Relaxed surfaces of Ce3Al4Si6 (P-3m1)

Miller indices refer to the conventional cell with roughly a = 4.2 Å, c = 17.7 Å. A slab's termination, or an adsorbate's site, needn't be the most stable one. Unless it was free, the lattice is the bulk crystal's, which may come from another functional.

A (0001) slab (8 Al, 6 Ce and 12 Si atoms, net moment 2.7 μB), relaxed in r2SCAN with the first 14 atoms held:
26
Lattice="4.164 0 0 0 7.2225 0 0 0 31.8515" pbc="T T F"
Si 2.082 1.119 12.233
Si 0 4.73 12.233
Al 0 2.323 12.92
Al 2.082 5.934 12.92
Al 2.082 1.114 14.791
Al 0 4.725 14.791
Si 0 2.319 15.46
Si 2.082 5.93 15.46
Ce 2.082 3.51 17.409
Ce 0 7.121 17.409
Si 2.082 1.088 19.357
Si 0 4.7 19.357
Si 0 2.292 19.495
Si 2.082 5.903 19.495
Al 2.082 1.139 7.992
Al 0 4.75 7.992
Si 0 2.345 8.343
Si 2.082 5.956 8.343
Ce 2.082 3.533 10.367
Ce 0 7.144 10.367
Ce 2.082 3.489 21.437
Ce 0 7.101 21.437
Si 2.082 1.074 23.534
Si 0 4.685 23.534
Al 0 2.28 23.864
Al 2.082 5.891 23.864

A (10-12) slab (32 Al, 24 Ce and 48 Si atoms, net moment 24.5 μB), relaxed in r2SCAN:
104
Lattice="8.3368 0 0 -0.0756 19.5384 0 0 0 28.1974" pbc="T T F"
Al 4.164 0.638 8.191
Al 8.332 0.638 8.191
Si 4.134 7.403 8.162
Si 8.303 7.403 8.162
Ce 2.051 5.252 8.458
Ce 6.219 5.252 8.458
Si 4.151 3.011 8.564
Si 8.319 3.011 8.564
Si 2.005 18.994 8.556
Si 6.173 18.994 8.556
Al 2.03 12.337 8.933
Al 6.198 12.337 8.933
Ce 4.099 16.881 9.134
Ce 8.267 16.881 9.134
Si 2.023 14.717 9.318
Si 6.191 14.717 9.318
Si 4.115 11.183 9.37
Si 8.284 11.183 9.37
Al 2.069 1.964 9.568
Al 6.237 1.964 9.568
Ce 2.038 8.937 9.826
Ce 6.207 8.937 9.826
Si 4.124 6.703 10.346
Si 8.293 6.703 10.346
Al 4.108 13.658 10.352
Al 8.277 13.658 10.352
Al 2.009 18.772 11.077
Al 6.177 18.772 11.077
Si 2.042 6.102 11.345
Si 6.211 6.102 11.345
Ce 4.145 3.815 11.717
Ce 8.313 3.815 11.717
Al 4.121 10.947 11.878
Al 8.289 10.947 11.878
Si 2.069 1.561 12.038
Si 6.237 1.561 12.038
Si 4.093 17.688 11.979
Si 8.261 17.688 11.979
Ce 2.016 15.478 12.43
Ce 6.185 15.478 12.43
Si 2.04 9.88 12.771
Si 6.208 9.88 12.771
Al 4.154 0.526 12.944
Al 8.323 0.526 12.944
Si 4.112 13.307 12.851
Si 8.281 13.307 12.851
Ce 4.136 7.635 13.244
Ce 8.304 7.635 13.244
Si 2.06 5.362 13.593
Si 6.228 5.362 13.593
Al 2.028 12.236 13.725
Al 6.196 12.236 13.725
Al -0.064 17.466 14.473
Al 4.104 17.466 14.473
Si 4.148 4.802 14.604
Si 8.317 4.802 14.604
Ce 2.072 2.529 14.954
Ce 6.241 2.529 14.954
Al 2.053 9.638 15.254
Al 6.222 9.638 15.254
Si 2.02 16.395 15.346
Si 6.188 16.395 15.346
Si 0 0.284 15.427
Si 4.168 0.284 15.427
Ce -0.052 14.224 15.768
Ce 4.116 14.224 15.768
Si -0.03 8.603 16.159
Si 4.139 8.603 16.159
Si 2.039 12.014 16.219
Si 6.208 12.014 16.219
Al 2.011 18.755 16.319
Al 6.18 18.755 16.319
Ce 2.063 6.349 16.481
Ce 6.232 6.349 16.481
Si -0.003 4.062 16.852
Si 4.166 4.062 16.852
Al 4.124 10.931 17.12
Al 8.292 10.931 17.12
Al 2.024 16.044 17.846
Al 6.192 16.044 17.846
Si 2.084 3.461 17.852
Si 6.252 3.461 17.852
Ce 0.001 1.227 18.372
Ce 4.17 1.227 18.372
Al -0.029 8.2 18.63
Al 4.139 8.2 18.63
Si 2.017 18.52 18.828
Si 6.186 18.52 18.828
Si -0.059 14.985 18.88
Si 4.11 14.985 18.88
Ce 2.034 12.822 19.064
Ce 6.202 12.822 19.064
Al -0.066 17.365 19.264
Al 4.103 17.365 19.264
Si 2.057 7.153 19.634
Si 6.226 7.153 19.634
Si -0.041 10.708 19.641
Si 4.128 10.708 19.641
Ce -0.012 4.912 19.739
Ce 4.157 4.912 19.739
Si 2.074 2.761 20.035
Si 6.242 2.761 20.035
Al 2.044 9.526 20.007
Al 6.213 9.526 20.007

A (10-15) slab (24 Al, 18 Ce and 36 Si atoms, net moment 14.6 μB), relaxed in r2SCAN:
78
Lattice="4.164 0 0 -2.082 25.5418 0 0 0 29.7521" pbc="T T F"
Si -0.003 15.307 7.862
Si -0.006 5.35 8.013
Al 2.079 13.957 8.174
Si 2.07 20.839 8.181
Al 2.076 3.966 8.328
Ce 2.079 17.435 8.339
Ce 2.076 7.443 8.393
Al 2.079 11.259 8.512
Al 2.073 1.268 8.645
Si -0.003 9.841 8.739
Si -0.01 19.752 8.664
Ce -0.012 23.016 8.695
Si 2.073 25.366 8.942
Si 2.082 12.933 10.499
Si -0.013 18.298 10.645
Si 2.071 2.923 10.671
Al -0.002 11.541 10.69
Al -0.01 1.531 10.878
Ce 0 15.077 10.896
Ce -0.009 5.011 11.016
Al -0.007 8.616 10.982
Al 2.078 24.136 11.197
Ce 2.079 20.489 11.252
Si 2.077 7.256 11.407
Si 2.069 17.334 11.375
Si -0.001 22.777 11.66
Si -0.012 10.347 12.896
Si -0.005 0.33 13.092
Al 2.07 9.023 13.248
Si 2.077 15.794 13.245
Ce 2.073 12.568 13.469
Al -0.004 24.547 13.492
Ce 2.072 2.51 13.632
Al 2.075 6.059 13.628
Ce 0.001 18.021 13.757
Si -0.005 14.816 13.949
Al 0.012 21.577 13.874
Si -0.005 4.731 14.054
Si 2.096 20.253 14.305
Si 2.068 7.831 15.447
Si 0.005 23.353 15.698
Si 0.005 13.267 15.803
Al -0.012 6.506 15.878
Ce -0.001 10.062 15.995
Ce 0.01 0.032 16.12
Al 2.089 22.025 16.124
Al 0.004 3.537 16.26
Ce 2.091 15.516 16.283
Si 2.087 12.29 16.507
Al 2.094 19.06 16.504
Si 2.087 2.212 16.66
Si 0.012 17.736 16.856
Si 0.001 5.306 18.093
Si 2.087 20.827 18.345
Si 2.095 10.75 18.378
Ce 2.085 7.595 18.5
Al 2.086 3.947 18.555
Ce 0.009 23.073 18.736
Al 0.007 19.468 18.77
Al 2.092 1.011 18.874
Ce 0 13.007 18.856
Si 0.013 9.786 19.107
Al 0.002 16.542 19.063
Si 2.093 25.161 19.081
Si 2.082 15.151 19.253
Si 2.091 2.718 20.81
Si 0.003 18.243 21.013
Al 0.009 1.274 21.107
Ce 0.012 5.068 21.057
Si 0.01 8.331 21.088
Al 2.085 16.825 21.24
Ce 2.085 10.649 21.413
Ce 2.088 20.64 21.359
Al 2.088 24.118 21.424
Si 2.094 7.244 21.571
Al 2.085 14.126 21.578
Si 0.006 22.733 21.739
Si 0.003 12.777 21.89
